Relaxed surfaces of Al2Na3H9 (P63/m)

Miller indices refer to the conventional cell with roughly a = 8.2 Å, c = 7.0 Å. A slab's termination, or an adsorbate's site, needn't be the most stable one. Unless it was free, the lattice is the bulk crystal's, which may come from another functional.

A (10-10) slab (8 Al, 36 H and 12 Na atoms), relaxed in r2SCAN+rVV10:
56
Lattice="7.0486 0 0 0 8.2141 0 0 0 28.2211" pbc="T T F"
Na 5.286 4.937 7.609
H 3.925 3.263 8.077
H 6.648 3.263 8.077
H 1.762 4.649 8.052
H 3.804 5.578 9.138
H 6.769 5.578 9.138
Al 0.528 4.071 9.226
Al 2.997 4.071 9.226
H 1.762 2.777 9.308
Na 5.286 1.96 9.567
Na 1.762 6.923 9.992
H 1.762 4.778 10.318
H 0.305 0.563 10.363
H 3.219 0.563 10.363
H 3.816 3.494 10.602
H 6.756 3.494 10.602
H 5.286 7.468 10.643
Na 5.286 5.322 11.061
Na 1.762 2.112 11.41
H 5.286 1.266 11.638
Al 4.035 8.187 11.721
Al 6.538 8.187 11.721
H 0.308 6.715 11.888
H 3.216 6.715 11.888
H 0.31 0.857 12.906
H 3.215 0.857 12.906
H 5.286 7.616 12.882
Na 1.762 7.364 13.699
Na 5.286 0.85 14.523
H 1.762 0.598 15.339
H 3.834 7.357 15.315
H 6.739 7.357 15.315
H 3.832 1.499 16.333
H 6.74 1.499 16.333
Al 0.511 0.027 16.5
Al 3.014 0.027 16.5
H 1.762 6.948 16.583
Na 5.286 6.102 16.811
Na 1.762 2.892 17.16
H 1.762 0.746 17.578
H 0.292 4.72 17.619
H 3.232 4.72 17.619
H 5.286 3.436 17.904
H 3.829 7.652 17.858
H 6.744 7.652 17.858
Na 5.286 1.291 18.229
Na 1.762 6.254 18.654
H 5.286 5.437 18.913
Al 4.052 4.143 18.995
Al 6.521 4.143 18.995
H 0.279 2.636 19.083
H 3.245 2.636 19.083
H 0.401 4.951 20.144
H 3.124 4.951 20.144
H 5.286 3.565 20.169
Na 1.762 3.277 20.612

A (10-11) slab (12 Al, 54 H and 18 Na atoms), relaxed in r2SCAN+rVV10:
84
Lattice="8.2141 0 0 4.107 10.0143 0 0 0 29.6385" pbc="T T F"
H 4.381 4.944 7.175
H 4.352 7.718 7.236
H 7.296 9.608 7.228
H 9.69 9.45 7.662
Al 4.547 6.311 8.017
Na 5.368 9.617 8.156
Al 4.263 0.288 8.262
H 5.05 1.769 8.294
Na 3.472 3.359 8.683
H 2.739 1.263 8.892
H 5.915 6.373 8.892
H 3.335 6.256 9.14
Na 10.302 8.164 9.211
H 11.71 9.948 9.499
H 8.521 9.69 9.837
Na 6.273 1.9 10.292
H 4.945 3.963 10.317
H 5.581 8.886 10.482
Na 5.121 6.606 11.009
Al 4.112 9.542 11.018
Na 2.86 0.867 11.114
H 0.698 1.175 11.148
H 2.592 3.258 11.077
H 11.485 8.102 11.274
Al 4.08 3.667 11.742
H 6.913 0.445 11.844
H 3.527 5.377 11.898
H 4.672 2.104 12.019
H 7.599 2.805 12.44
H 5.4 4.467 12.702
H 4.689 9.58 12.71
Al 8.207 1.271 12.804
Na 9.474 4.072 13.174
H 3.412 3.725 13.422
H 4.98 6.801 13.382
H 1.44 1.742 13.518
Al 4.102 5.363 13.601
Na 11.459 8.391 13.86
H 2.639 6.048 14.096
H 7.315 0.972 14.211
Na 6.078 3.022 14.219
H 7.6 4.886 14.521
H 4.721 4.945 15.118
Na 6.243 6.808 15.419
H 5.006 8.858 15.427
H 9.682 3.783 15.543
Na 0.862 1.439 15.779
Al 8.219 4.467 16.038
H 10.881 8.089 16.12
H 8.909 6.105 16.216
H 7.342 3.029 16.256
Na 2.847 5.758 16.465
Al 4.114 8.56 16.834
H 7.632 0.25 16.929
H 6.921 5.364 16.936
H 4.722 7.025 17.199
H 7.649 7.727 17.619
H 8.794 4.454 17.74
H 5.408 9.386 17.795
Al 8.241 6.163 17.896
H 0.836 1.728 18.365
H 11.623 8.655 18.49
Na 9.461 8.963 18.525
Al 8.209 0.289 18.62
Na 7.2 3.224 18.629
H 9.729 6.573 18.561
H 6.74 0.945 19.157
H 7.376 5.867 19.322
Na 6.048 7.93 19.347
H 3.8 0.141 19.802
H 4.719 9.897 20.14
Na 2.019 1.666 20.428
H 8.986 3.574 20.498
H 6.406 3.457 20.747
H 9.582 8.568 20.747
Na 8.849 6.471 20.955
H 7.271 8.062 21.345
Al 8.058 9.542 21.376
Na 6.953 0.214 21.482
Al 7.774 3.519 21.622
H 2.632 0.381 21.976
H 5.025 0.223 22.41
H 7.969 2.113 22.403
H 7.94 4.886 22.464

A (11-21) slab (12 Al, 54 H and 18 Na atoms), relaxed in r2SCAN+rVV10 with the first 32 atoms held:
84
Lattice="10.8238 0 0 1.4734 10.723 0 0 0 24.9503" pbc="T T F"
H 0.772 5.526 10.421
Al 1.14 7.286 10.443
Al 8.04 0.719 10.959
H 8.409 2.479 10.98
H 9.834 0.756 11.08
H 6.391 1.074 11.065
H 9.436 9.787 11.298
H 10.863 2.973 11.359
H 3.113 10.593 11.568
Na 7.074 9.619 11.653
H 4.685 8.584 11.802
H 11.836 7.382 12.126
H 3.976 0.233 12.247
Al 9.669 2.139 12.217
Na 10.493 5.151 12.271
Na 11.829 9.767 12.336
Na 1.941 2.241 12.614
H 8.321 1.052 12.703
Na 3.278 6.857 12.679
Al 4.102 9.869 12.733
H 1.934 4.626 12.824
H 9.086 3.424 13.148
Na 6.696 2.389 13.297
H 10.658 1.415 13.382
H 2.908 9.035 13.591
H 4.335 2.22 13.652
H 5.906 0.211 13.885
H 2.463 0.529 13.87
Al 4.257 0.566 13.992
H 5.362 9.529 13.97
Al 1.807 4.722 14.507
H 2.175 6.482 14.529
H 6.047 5.957 7.015
Na 8.017 5.234 7.216
H 6.037 8.828 7.166
H 5.455 0.59 7.649
H 8.021 3.25 7.798
H 3.66 6.918 7.76
H 9.346 6.727 8.042
H 10.937 4.62 8.23
Al 5.049 6.214 8.251
Al 6.408 9.912 8.284
Na 2.307 5.203 8.646
Na 6.479 2.142 8.713
H 11.718 6.938 8.694
H 4.535 4.719 8.783
Na 9.749 9.027 9.068
Na 9.656 2.908 9.19
Al 10.295 5.907 9.161
H 5.147 10.282 9.247
H 8.191 0.63 9.28
H 7.554 9.353 9.319
H 5.653 7.06 9.488
Na 3.699 8.79 9.716
H 9.192 5.035 10.043
H 1.267 8.927 10.093
H 10.181 7.285 10.316
H 2.779 6.869 10.39
H 3.59 4.723 14.635
H 10.992 5.139 14.56
H 1.68 3.081 14.858
H 4.578 6.973 14.907
Na 10.072 3.218 15.235
H 8.118 4.948 15.462
H 6.216 2.655 15.631
H 4.106 0.655 15.67
H 8.623 1.726 15.704
Al 3.475 6.101 15.789
Na 4.114 9.1 15.761
Na 4.022 2.98 15.883
H 9.235 7.289 16.167
Na 7.292 9.866 16.238
H 2.052 5.069 16.256
Na 11.464 6.805 16.304
Al 7.363 2.096 16.666
Al 8.722 5.794 16.699
H 2.833 7.388 16.721
H 4.425 5.281 16.908
H 10.111 5.09 17.19
H 5.749 8.758 17.152
H 6.842 0.695 17.302
Na 5.753 6.774 17.734
H 7.734 3.18 17.784
H 7.724 6.051 17.936

A (20-21) slab (16 Al, 72 H and 24 Na atoms), relaxed in r2SCAN+rVV10:
112
Lattice="8.2141 0 0 4.107 15.7904 0 0 0 28.3719" pbc="T T F"
H 3.159 0.279 7.146
H 4.964 2.668 7.357
Na 3.362 4.24 7.503
H 5.557 0.262 7.613
H 4.273 14.37 7.711
Al 4.238 1.26 7.905
Na 1.254 0.594 8.075
H 2.694 2.357 8.242
H 4.976 5.353 8.523
H 4.425 11.721 8.502
Al 4.529 13.283 8.884
H 7.6 1.37 9.171
Na 6.261 3.515 9.296
H 2.622 5.109 9.473
H 3.662 7.389 9.486
Na 10.296 15.393 9.515
H 4.431 1.246 9.588
H 5.886 13.684 9.68
Al 4.141 5.726 9.951
H 11.523 13.51 9.982
H 8.914 3.084 10.307
H 1.474 0.692 10.462
Na 2.867 2.841 10.476
Na 3.467 10.836 10.509
H 5.466 6.726 10.633
H 5.08 9.268 10.606
Al 8.22 1.491 10.743
H 4.649 4.306 10.776
H 7.611 5.051 10.977
Al 4.201 7.928 11.101
H 6.913 2.627 11.213
Na 9.51 6.533 11.221
H 7.376 0.21 11.447
H 2.716 8.734 11.364
H 3.438 6.333 11.481
Na 5.13 14.49 11.689
Al 8.214 3.736 11.836
H 4.999 11.86 11.887
H 0.584 2.089 12.318
H 1.465 4.402 12.335
H 7.672 7.68 12.271
Na 6.274 9.837 12.5
Na 6.085 5.901 12.551
H 4.738 7.96 12.731
H 10.873 11.308 12.75
H 11.722 13.634 12.897
H 7.332 3.92 13.263
Al 4.093 11.986 13.315
H 8.953 9.405 13.506
H 9.748 6.997 13.613
Na 2.901 9.122 13.686
Na 7.339 1.336 13.787
Al 8.269 7.781 13.843
H 4.927 15.478 13.861
H 5.374 13.073 13.996
H 4.709 10.626 14.11
H 7.612 11.34 14.262
H 6.947 8.894 14.376
H 7.394 6.489 14.511
Al 4.052 14.185 14.529
Na 9.089 4.84 14.585
Na 9.42 12.845 14.686
H 10.788 14.969 14.759
H 3.368 12.562 14.865
H 0.882 2.256 15.109
Al 8.228 9.981 15.057
H 8.813 8.332 15.475
H 9.662 10.659 15.622
H 7.583 14.007 15.641
Na 2.129 0.275 15.821
Na 6.047 12.13 15.871
H 6.749 1.774 16.037
H 7.63 4.087 16.054
H 4.649 14.287 16.101
Al 8.214 2.44 16.536
H 7.322 10.107 16.485
Na 7.191 7.477 16.683
H 9.053 5.966 16.925
H 8.884 15.633 16.891
H 9.605 13.233 17.008
H 1.301 3.549 17.159
Na 11.025 15.434 17.151
Al 8.12 14.039 17.271
H 0.603 1.125 17.395
H 3.565 1.87 17.596
Al 8.208 4.685 17.629
H 6.855 15.241 17.739
H 7.241 12.698 17.766
Na 5.347 3.335 17.896
H 6.74 5.485 17.91
Na 8.854 11.131 17.863
H 7.514 3.093 18.065
Al 4.073 0.45 18.421
H 9.012 8.457 18.39
H 6.435 8.282 18.692
H 3.783 4.93 18.784
H 5.592 1.068 18.899
Na 2.026 6.573 18.857
H 8.659 14.578 18.886
Na 1.953 2.662 19.076
H 8.828 4.806 19.2
Al 7.792 8.683 19.487
H 3.238 0.823 19.849
H 7.896 10.245 19.87
H 5.52 3.819 20.13
Na 6.96 5.583 20.297
Al 3.976 4.916 20.467
H 8.048 7.597 20.661
H 2.657 5.914 20.759
Na 4.852 1.936 20.868
H 3.25 3.508 21.015
H 5.055 5.897 21.226

A (12-30) slab (16 Al, 72 H and 24 Na atoms), relaxed in r2SCAN+rVV10:
112
Lattice="7.0486 0 0 0 21.7324 0 0 0 26.9162" pbc="T T F"
H 3.923 16.612 7.556
H 6.65 16.612 7.556
Na 5.286 18.349 7.624
Na 1.762 11.9 8.023
H 1.762 17.931 7.962
Na 5.286 14.927 8.547
H 5.286 11.954 8.556
H 1.762 15.764 8.581
H 0.271 13.362 8.767
H 3.253 13.362 8.767
Al 0.528 17.023 8.9
Al 2.996 17.023 8.9
H 3.801 18.486 9.273
H 6.772 18.486 9.273
H 0.402 10.919 9.47
H 3.122 10.919 9.47
Al 4.051 12.278 9.821
Al 6.522 12.278 9.821
H 3.819 16.05 10.031
H 6.754 16.05 10.031
H 3.927 2.822 10.169
H 6.646 2.822 10.169
H 5.286 13.525 10.196
H 1.762 17.358 10.156
Na 5.286 4.563 10.294
Na 1.762 14.449 10.343
Na 1.762 19.505 10.504
H 1.762 4.127 10.623
H 5.286 11.349 10.726
Na 5.286 17.672 11.021
Na 5.286 1.079 11.135
H 1.762 1.938 11.16
H 0.296 12.745 11.235
H 3.228 12.745 11.235
H 5.286 19.847 11.276
H 0.306 21.185 11.413
H 3.219 21.185 11.413
Al 0.527 3.184 11.523
Al 2.997 3.184 11.523
Na 1.762 10.908 11.458
H 3.802 4.632 11.957
H 6.771 4.632 11.957
H 0.309 18.751 12.228
H 3.215 18.751 12.228
Al 4.034 20.202 12.521
Al 6.539 20.202 12.521
H 3.815 2.17 12.62
H 6.758 2.17 12.62
Na 5.286 12.228 12.743
H 1.762 3.47 12.795
H 5.286 21.455 12.841
Na 1.762 0.595 12.908
H 3.831 10.371 12.993
H 6.742 10.371 12.993
Na 1.762 5.59 13.254
H 5.286 19.296 13.446
H 1.762 11.75 13.471
Na 5.286 3.724 13.663
H 0.307 20.675 13.923
H 3.218 20.675 13.923
Na 5.286 8.719 14.008
H 5.286 5.844 14.121
H 1.762 9.591 14.075
Na 1.762 18.818 14.174
H 0.291 7.144 14.296
H 3.233 7.144 14.296
Al 0.51 10.844 14.395
Al 3.014 10.844 14.395
H 3.834 12.296 14.688
H 6.739 12.296 14.688
H 0.277 4.682 14.959
H 3.247 4.682 14.959
Al 4.052 6.13 15.393
Al 6.521 6.13 15.393
H 3.83 9.861 15.503
H 6.743 9.861 15.503
Na 5.286 20.138 15.458
H 1.762 11.199 15.641
H 3.82 18.302 15.681
H 6.753 18.302 15.681
H 5.286 7.376 15.756
Na 1.762 8.235 15.782
Na 1.762 13.374 15.896
H 1.762 19.697 16.19
H 5.286 5.187 16.293
Na 5.286 11.541 16.412
Na 1.762 4.75 16.622
Na 5.286 16.597 16.573
H 0.403 6.492 16.747
H 3.122 6.492 16.747
H 1.762 17.521 16.72
H 5.286 13.688 16.76
H 0.294 14.996 16.885
H 3.23 14.996 16.885
Al 0.527 18.768 17.095
Al 2.997 18.768 17.095
H 3.926 20.127 17.447
H 6.647 20.127 17.447
H 0.277 12.56 17.643
H 3.247 12.56 17.643
Al 4.052 14.023 18.016
Al 6.521 14.023 18.016
H 3.796 17.684 18.15
H 6.777 17.684 18.15
H 5.286 15.282 18.336
Na 1.762 16.119 18.369
H 1.762 19.092 18.36
Na 5.286 19.146 18.893
H 5.286 13.115 18.954
Na 1.762 12.697 19.293
H 0.398 14.434 19.36
H 3.126 14.434 19.36

A (21-30) slab (16 Al, 72 H and 24 Na atoms), relaxed in r2SCAN+rVV10:
112
Lattice="7.0486 0 0 0 21.7324 0 0 0 28.0495" pbc="T T F"
Na 1.762 18.889 7.641
H 5.286 18.751 8.159
H 0.402 17.454 8.636
H 3.122 17.454 8.636
H 3.927 1.741 8.941
H 6.646 1.741 8.941
H 0.274 19.984 8.87
H 3.25 19.984 8.87
Na 5.286 21.525 9.225
Al 4.051 18.592 9.456
Al 6.521 18.592 9.456
H 1.762 0.564 9.561
Na 5.286 3.33 9.67
H 1.762 2.803 9.818
H 5.286 17.397 9.958
Al 0.528 1.606 10.336
Al 2.997 1.606 10.336
Na 1.762 11.031 10.305
H 5.286 19.617 10.257
Na 1.762 16.718 10.464
Na 1.762 20.425 10.729
H 5.286 10.909 10.817
H 0.294 18.506 10.946
H 3.23 18.506 10.946
H 3.818 0.276 11.013
H 6.755 0.276 11.013
H 3.799 2.814 11.245
H 6.774 2.814 11.245
H 0.402 9.621 11.317
H 3.122 9.621 11.317
H 0.276 12.162 11.514
H 3.248 12.162 11.514
H 1.762 1.431 11.624
H 3.828 15.625 11.664
H 6.744 15.625 11.664
Na 5.286 13.741 11.918
Al 4.052 10.774 12.115
Al 6.521 10.774 12.115
Na 5.286 17.433 12.152
H 1.762 14.474 12.357
Na 5.286 1.382 12.539
H 5.286 9.586 12.641
H 1.762 16.7 12.645
Na 1.762 3.262 12.782
H 5.286 11.811 12.901
Al 0.51 15.506 13.14
Al 3.014 15.506 13.14
Na 1.762 8.913 13.209
Na 1.762 12.563 13.425
H 5.286 3.286 13.624
H 0.291 10.711 13.606
H 3.234 10.711 13.606
H 3.834 14.166 13.771
H 6.739 14.166 13.771
H 3.833 16.727 13.977
H 6.74 16.727 13.977
H 0.309 1.901 14.072
H 3.215 1.901 14.072
H 0.31 4.462 14.279
H 3.214 4.462 14.279
H 3.815 7.917 14.444
H 6.758 7.917 14.444
H 1.762 15.342 14.426
Na 5.286 6.065 14.625
Na 5.286 9.715 14.84
Al 4.034 3.122 14.909
Al 6.538 3.122 14.909
H 1.762 6.817 15.149
Na 5.286 15.366 15.268
H 5.286 1.927 15.404
H 1.762 9.042 15.409
Na 1.762 17.246 15.511
H 5.286 4.154 15.692
Na 1.762 1.195 15.898
Al 0.527 7.854 15.934
Al 2.997 7.854 15.934
Na 1.762 4.887 16.131
H 0.304 3.002 16.385
H 3.22 3.002 16.385
H 5.286 17.197 16.425
H 3.801 6.466 16.535
H 6.772 6.466 16.535
H 3.927 9.007 16.732
H 6.646 9.007 16.732
H 0.275 15.814 16.804
H 3.249 15.814 16.804
H 0.293 18.352 17.036
H 3.231 18.352 17.036
H 3.818 0.121 17.104
H 6.755 0.121 17.104
H 1.762 7.718 17.232
Na 5.286 19.935 17.321
Na 5.286 1.909 17.586
Na 5.286 7.597 17.744
Al 4.052 17.021 17.713
Al 6.521 17.021 17.713
H 1.762 20.743 17.793
H 1.762 1.231 18.091
H 5.286 15.825 18.231
Na 1.762 15.298 18.38
H 5.286 18.064 18.489
Al 0.527 0.036 18.593
Al 2.997 0.036 18.593
Na 1.762 18.835 18.824
H 0.403 16.886 19.108
H 3.122 16.886 19.108
H 3.798 20.377 19.18
H 6.774 20.377 19.18
H 3.926 1.174 19.414
H 6.647 1.174 19.414
H 1.762 21.609 19.891
Na 5.286 21.471 20.408

A (11-20) slab (12 Al, 54 H and 18 Na atoms), relaxed in r2SCAN+rVV10:
84
Lattice="7.0486 0 0 0 14.2272 0 0 0 27.2913" pbc="T T F"
Na 1.762 11.754 7.558
H 3.926 2.271 8.054
H 6.647 2.271 8.054
H 5.286 11.701 8.089
Na 5.286 3.958 8.499
H 0.275 13.044 8.569
H 3.25 13.044 8.569
Na 5.286 0.402 8.659
H 1.762 3.469 8.739
H 0.404 10.51 8.79
H 3.121 10.51 8.79
H 1.762 1.218 8.867
Al 4.051 11.777 9.393
Al 6.522 11.777 9.393
Al 0.527 2.376 9.453
Al 2.997 2.376 9.453
H 5.286 12.93 9.997
H 3.803 3.72 10.143
H 6.77 3.72 10.143
H 5.286 10.693 10.105
H 3.817 1.18 10.348
H 6.755 1.18 10.348
Na 1.762 13.802 10.334
Na 1.762 10.123 10.749
H 1.762 2.428 10.754
H 0.293 11.963 10.873
H 3.231 11.963 10.873
Na 1.762 4.444 11.558
Na 5.286 2.551 11.661
H 3.83 9.319 12.152
H 6.743 9.319 12.152
Na 5.286 11.185 12.256
H 5.286 4.611 12.38
H 0.306 5.898 12.78
H 3.218 5.898 12.78
Na 5.286 7.529 12.793
H 1.762 10.578 12.887
H 0.311 3.35 13.102
H 3.213 3.35 13.102
H 1.762 8.344 13.063
Al 0.512 9.513 13.62
Al 3.013 9.513 13.62
Al 4.036 4.714 13.672
Al 6.537 4.714 13.672
H 5.286 5.883 14.228
H 3.835 10.877 14.189
H 6.738 10.877 14.189
H 5.286 3.649 14.404
Na 1.762 6.698 14.499
H 3.83 8.33 14.511
H 6.743 8.33 14.511
H 1.762 9.617 14.911
Na 1.762 3.042 15.035
H 0.306 4.908 15.139
H 3.218 4.908 15.139
Na 1.762 11.676 15.63
Na 5.286 9.783 15.733
H 3.817 2.264 16.418
H 6.756 2.264 16.418
Na 5.286 4.104 16.542
H 5.286 11.799 16.537
H 0.293 13.047 16.944
H 3.231 13.047 16.944
Na 5.286 0.425 16.957
H 0.279 10.508 17.149
H 3.246 10.508 17.149
H 1.762 3.535 17.186
H 1.762 1.297 17.295
Al 4.052 11.851 17.838
Al 6.521 11.851 17.838
Al 0.527 2.45 17.899
Al 2.997 2.45 17.899
H 5.286 13.009 18.424
H 3.928 3.717 18.501
H 6.645 3.717 18.501
H 5.286 10.759 18.552
Na 1.762 13.825 18.633
H 3.799 1.183 18.722
H 6.774 1.183 18.722
Na 1.762 10.269 18.792
H 1.762 2.526 19.203
H 0.402 11.957 19.237
H 3.122 11.957 19.237
Na 5.286 2.473 19.733

A (21-31) slab (20 Al, 90 H and 30 Na atoms), relaxed in r2SCAN+rVV10 with the first 50 atoms held:
140
Lattice="10.8238 0 0 4.7602 15.1472 0 0 0 27.5038" pbc="T T F"
H 12.212 7.302 11.428
Al 4.272 4.514 11.476
H 3.444 10.126 11.599
Na 8.038 0.893 11.768
H 6.887 10.223 11.903
Al 5.094 10.35 11.895
H 7.711 7.836 12.089
H 5.532 3.473 12.227
H 5.374 8.598 12.192
H 4.855 5.835 12.356
H 14.15 13.91 12.434
H 3.078 4 12.557
H 12.373 12.076 12.636
H 11.853 9.312 12.8
H 11.695 14.438 12.765
H 9.516 10.075 12.903
Al 12.134 7.561 13.097
H 10.34 7.688 13.089
Na 4.429 1.871 13.224
H 2.96 7.785 13.393
Al 12.956 13.397 13.516
H 12.007 5.95 13.595
H 5.016 10.609 13.564
Na 5.228 12.989 13.559
Na 9.983 12.298 13.659
Na 13.478 10.335 13.845
H 6.694 1.536 13.909
Na 7.409 9.644 13.945
H 7.621 12.024 13.94
Al 10.505 9.236 13.988
H 9.677 14.849 14.111
Na 3.448 5.615 14.28
H 13.121 14.946 14.415
Al 11.327 15.072 14.407
H 13.944 12.559 14.601
H 11.766 8.196 14.739
H 11.608 13.321 14.704
H 4.799 3.486 14.946
H 11.088 10.557 14.868
H 3.022 1.651 15.148
H 9.311 8.723 15.07
H 2.345 4.013 15.277
H 7.263 14.035 15.312
H 4.926 14.797 15.415
Al 7.544 12.283 15.609
H 5.75 12.41 15.601
Na 10.663 6.593 15.736
H 9.193 12.507 15.905
Al 3.605 2.972 16.028
H 6.489 0.184 16.076
Na 1.44 1.517 7.097
H 1.545 4.106 7.284
H 5.75 14.584 7.456
H 3.435 1.733 7.623
H 9.925 4.935 7.707
H 13.682 13.927 7.75
H 10.455 2.503 7.832
H 11.11 14.69 7.991
Na 7.514 7.415 8.4
Al 11.198 3.896 8.46
Na 3.389 3.695 8.564
Na 8.324 2.911 8.654
H 5.285 12.226 8.656
Al 12.547 14.508 8.722
H 9.641 7.289 8.839
Na 4.707 0.644 8.856
H 6.046 2.622 8.923
Al 5.667 13.807 8.859
H 7.989 5.394 9.138
H 11.43 5.548 9.273
Al 9.674 5.661 9.321
H 8.222 0.785 9.409
H 7.208 13.692 9.497
H 1.393 3.219 9.628
H 9.914 3.949 9.75
H 7.884 9.217 9.892
Na 7.054 11.454 9.941
H 12.308 13.511 9.992
H 4.678 14.422 9.979
H 6.115 7.367 10.121
H 5.506 9.771 10.239
H 5.645 4.611 10.314
H 3.295 5.366 10.388
H 4.123 2.975 10.532
Al 5.929 2.85 10.583
Na 14.075 12.474 10.63
H 7.574 3.055 10.946
H 9.605 5.975 11.003
Na 9.903 8.235 11.021
Al 6.708 8.656 11.019
H 5.747 1.231 11.053
Na 3.703 7.554 11.156
Na 11.964 4.894 11.324
Na 7.319 5.536 11.386
H 5.287 11.966 11.458
H 7.35 10.667 16.046
Na 11.382 1.95 16.117
Na 6.737 2.592 16.18
Na 8.934 15.079 16.348
H 9.096 1.511 16.501
H 2.13 6.256 16.451
Al 5.929 13.977 16.484
Na 13.558 14.398 16.482
H 11.126 4.431 16.558
Al 1.948 4.636 16.921
Na 9.386 10.159 16.874
H 3.754 4.511 16.972
H 4.582 2.12 17.116
H 2.232 2.876 17.19
H 7.131 12.863 17.265
H 1.762 0.119 17.382
H 7.96 8.212 17.525
H 11.153 9.122 17.512
Na 5.583 11.179 17.563
H 4.753 13.416 17.612
H 8.787 3.537 17.754
H 6.484 4.267 17.876
H 5.429 8.941 18.007
H 10.479 6.701 18.094
Al 9.027 1.825 18.183
H 7.27 1.938 18.231
H 10.712 2.093 18.366
H 1.831 4.864 18.581
Na 3.17 6.842 18.648
Al 6.971 8.826 18.645
H 9.06 0.197 18.665
Al 10.914 8.125 18.782
H 7.352 10.407 18.848
Na 4.488 3.791 18.94
Na 10.377 4.575 18.85
Al 7.502 3.59 19.044
Na 0.363 0.071 19.104
H 12.351 7.943 19.512
H 8.246 4.983 19.671
H 8.776 2.551 19.797
H 9.779 8.706 19.754
H 4.442 5.753 19.881
H 6.887 8.049 20.048
H 6.332 3.38 20.22
Na 6.437 5.969 20.407

A (31-41) slab (24 Al, 108 H and 36 Na atoms), relaxed in r2SCAN+rVV10 with the first 70 atoms held:
168
Lattice="10.8238 0 0 0.17 20.0279 0 0 0 27.5848" pbc="T T F"
Al 4.272 5.453 11.438
H 5.773 2.143 11.46
H 0.872 15.46 11.472
H 7.711 8.826 11.629
H 5.374 9.595 11.635
H 1.549 13.101 11.64
Na 9.189 18.078 11.603
H 4.855 6.874 12.145
H 1.03 10.38 12.15
Na 8.038 1.897 12.182
H 9.516 11.149 12.156
H 5.532 4.515 12.313
Al 2.132 14.522 12.347
H 0.631 17.832 12.325
Na 5.228 14.123 12.441
H 3.078 5.079 12.575
H 10.34 8.804 12.64
Na 9.983 13.449 12.627
Al 1.31 8.679 12.664
H 5.016 11.762 12.745
H 9.677 16.037 12.756
H 2.96 8.938 12.929
H 7.621 13.213 12.94
H 2.297 16.171 13.045
Al 0.503 16.296 13.021
Na 2.654 11.526 13.058
H 9.559 19.896 13.11
Na 7.409 10.852 13.244
Al 10.505 10.453 13.338
H 6.935 0.433 13.372
H 1.183 7.144 13.359
Na 4.429 3.05 13.503
H 3.121 13.826 13.529
H 0.784 14.596 13.535
H 7.782 18.101 13.54
H 0.265 11.874 14.045
H 7.263 15.38 14.05
Na 3.448 6.898 14.081
H 4.926 16.149 14.056
H 6.694 2.804 14.225
H 0.942 9.515 14.213
Al 8.365 19.522 14.247
Na 0.638 19.123 14.341
H 9.311 10.08 14.475
H 5.75 13.805 14.54
Na 5.393 18.45 14.527
Al 7.544 13.68 14.564
H 0.426 16.762 14.644
H 4.917 1.009 14.656
H 9.193 13.939 14.829
H 3.031 18.214 14.84
H 8.361 1.144 14.945
Al 6.567 1.268 14.921
H 4.799 4.868 15.01
Na 8.888 16.526 14.958
Na 2.819 15.853 15.144
Al 5.915 15.454 15.238
H 2.345 5.433 15.272
H 7.416 12.144 15.259
H 3.022 3.074 15.44
Na 10.663 8.051 15.403
H 9.354 18.827 15.429
H 7.017 19.596 15.435
H 2.503 0.353 15.949
H 6.498 16.875 15.945
H 0.166 1.122 15.956
Na 9.681 11.898 15.981
Al 3.605 4.495 16.147
H 2.104 7.804 16.125
H 7.175 14.516 16.113
H 1.519 4.436 7.344
Na 1.423 1.873 7.521
H 9.912 5.322 7.648
H 3.417 2.181 7.98
H 10.436 2.934 8.136
Na 7.519 7.976 8.053
H 0.973 19.902 8.053
H 8.951 19.287 8.273
H 9.67 7.822 8.415
Al 0.357 4.407 8.547
H 6.239 0.041 8.559
Na 3.364 4.254 8.664
Na 8.319 3.456 8.86
H 7.982 6.023 8.998
H 0.606 6.15 9.102
Al 9.669 6.291 9.132
H 6.05 3.241 9.16
Na 4.72 1.322 9.341
H 7.925 9.805 9.293
Al 7.865 19.919 9.265
H 0.668 17.6 9.407
Al 0.864 19.227 9.508
H 5.463 10.515 9.55
H 1.383 3.901 9.795
H 9.901 4.654 9.812
H 6.086 8.121 9.766
H 8.129 1.361 9.86
Na 2.971 12.932 9.912
H 3.293 6.153 10.248
H 2.368 19.315 10.233
H 5.646 5.394 10.275
Al 6.725 9.546 10.439
Na 9.826 9.069 10.515
H 5.086 12.888 10.492
H 10.587 19.83 10.522
H 7.594 18.972 10.57
H 4.128 3.796 10.702
Na 3.759 8.42 10.745
Al 5.938 3.691 10.776
H 9.613 6.837 10.756
H 3.44 11.014 10.884
Na 2.373 17.163 10.879
H 1.391 8.229 11.037
H 7.587 3.926 11.097
Al 5.112 11.298 11.104
Na 1.133 5.817 11.23
Na 7.294 6.514 11.198
H 6.886 11.196 11.15
H 3.298 14.932 11.162
Na 0.583 3.434 16.387
Na 6.744 4.131 16.355
H 4.749 15.044 16.422
H 1.161 18.78 16.434
H 6.486 1.719 16.547
H 0.29 6.022 16.487
Al 2.935 18.677 16.481
Na 5.674 12.813 16.706
H 4.607 18.962 16.701
Na 4.118 1.528 16.84
H 9.087 3.11 16.829
Al 1.939 6.256 16.809
H 3.749 6.152 16.883
H 0.453 11.003 17.015
Al 1.152 0.402 17.146
Na 8.875 0.879 17.07
H 8.284 10.146 17.063
H 2.961 17.088 17.093
H 4.584 3.794 17.336
H 2.231 4.554 17.31
H 5.679 10.661 17.351
H 10.571 8.587 17.725
Na 5.076 17.043 17.673
H 1.791 1.827 17.818
H 8.8 5.294 17.772
H 6.494 6.047 17.79
H 2.584 19.46 18.034
Al 7.183 10.749 18.077
Na 3.157 8.625 18.244
H 7.379 12.376 18.178
H 10.775 0.143 18.292
Al 0.182 10.057 18.32
H 1.827 6.707 18.425
Al 9.031 3.657 18.453
H 7.271 3.797 18.483
H 10.719 3.925 18.587
Na 10.382 6.492 18.725
Na 4.513 5.694 18.921
Al 7.52 5.541 19.037
H 1.638 9.906 19.026
H 9.03 2.125 19.17
H 9.919 10.689 19.312
H 8.265 7.013 19.449
Na 0.358 1.972 19.532
H 7.074 10.074 19.531
H 4.46 7.767 19.605
H 8.788 4.626 19.937
Na 6.454 8.075 20.064
H 6.358 5.512 20.241
